Relaxed point defects in Mg2Pt (Fd-3m)

Each is one defect in a periodic cell, named by the atoms that it adds and removes. Nearby atoms may have rearranged, and its site needn't be the most stable one. Unless it was free, the lattice is the bulk crystal's, which may come from another functional.

One Pt vacancy (Mg64Pt31), relaxed in r2SCAN:
95
Lattice="0 11.9914 0 -11.9914 0 0 0 0 11.9914" pbc="T T T"
Mg -3.028 2.98 0.024
Mg -9.012 8.964 0.024
Pt -3.36 0.341 0.341
Pt -11.65 8.631 0.341
Pt -5.676 2.632 0.428
Pt -9.36 6.315 0.428
Mg -7.467 4.524 0.735
Mg -1.498 10.493 0.898
Mg -8.143 1.454 1.454
Mg -0.88 1.514 1.514
Mg -10.537 3.849 1.454
Mg -4.497 5.092 1.514
Mg -6.9 7.494 1.514
Mg -2.099 7.493 1.501
Mg -4.498 9.893 1.501
Mg -10.478 11.111 1.514
Mg -1.505 4.488 2.107
Mg -7.504 10.487 2.107
Pt -5.676 0.428 2.632
Pt -11.563 6.315 2.632
Pt -3.429 2.651 2.651
Pt -9.34 8.562 2.651
Mg -3.028 0.024 2.98
Mg -11.967 8.964 2.98
Mg -6.144 3.067 3.067
Mg -8.925 5.848 3.067
Pt -6.287 5.705 3.376
Pt -2.613 9.379 3.36
Pt -0.406 11.585 3.352
Mg -10.537 1.454 3.849
Mg -4.458 7.533 3.899
Mg -7.467 0.735 4.524
Mg -1.505 2.107 4.488
Mg -11.257 4.524 4.524
Mg -3.89 4.508 4.508
Mg -1.483 6.902 4.484
Mg -7.483 8.101 4.508
Mg -9.884 10.487 4.488
Mg -5.09 10.508 4.484
Mg -4.497 1.514 5.092
Mg -10.478 7.494 5.092
Pt -0.348 9.35 5.623
Pt -2.642 11.644 5.623
Pt -6.287 3.376 5.705
Pt -8.615 5.705 5.705
Mg -8.925 3.067 5.848
Mg -5.973 6.018 6.018
Mg -2.985 9.007 5.996
Mg -0.003 11.988 5.989
Pt -9.36 0.428 6.315
Pt -11.563 2.632 6.315
Pt -3.331 6.365 6.365
Pt -5.626 8.66 6.365
Mg -1.483 4.484 6.902
Mg -7.508 10.508 6.902
Mg -6.9 1.514 7.494
Mg -2.099 1.501 7.493
Mg -4.458 3.899 7.533
Mg -10.478 5.092 7.494
Mg -8.093 7.533 7.533
Mg -0.883 7.487 7.487
Mg -10.49 9.893 7.493
Mg -4.505 11.108 7.487
Mg -7.483 4.508 8.101
Mg -1.506 10.485 8.099
Pt -11.65 0.341 8.631
Pt -9.34 2.651 8.562
Pt -3.366 8.625 8.625
Pt -5.626 6.365 8.66
Mg -9.012 0.024 8.964
Mg -11.967 2.98 8.964
Mg -2.985 5.996 9.007
Mg -5.995 9.007 9.007
Pt -0.348 5.623 9.35
Pt -6.369 11.644 9.35
Pt -2.613 3.36 9.379
Pt -8.631 9.379 9.379
Mg -4.498 1.501 9.893
Mg -10.49 7.493 9.893
Mg -1.498 0.898 10.493
Mg -7.504 2.107 10.487
Mg -9.884 4.488 10.487
Mg -5.09 4.484 10.508
Mg -7.508 6.902 10.508
Mg -1.506 8.099 10.485
Mg -11.094 10.493 10.493
Mg -3.892 10.485 10.485
Mg -10.478 1.514 11.111
Mg -4.505 7.487 11.108
Pt -0.406 3.352 11.585
Pt -2.642 5.623 11.644
Pt -6.369 9.35 11.644
Pt -8.64 11.585 11.585
Mg -0.003 5.989 11.988
Mg -6.003 11.988 11.988
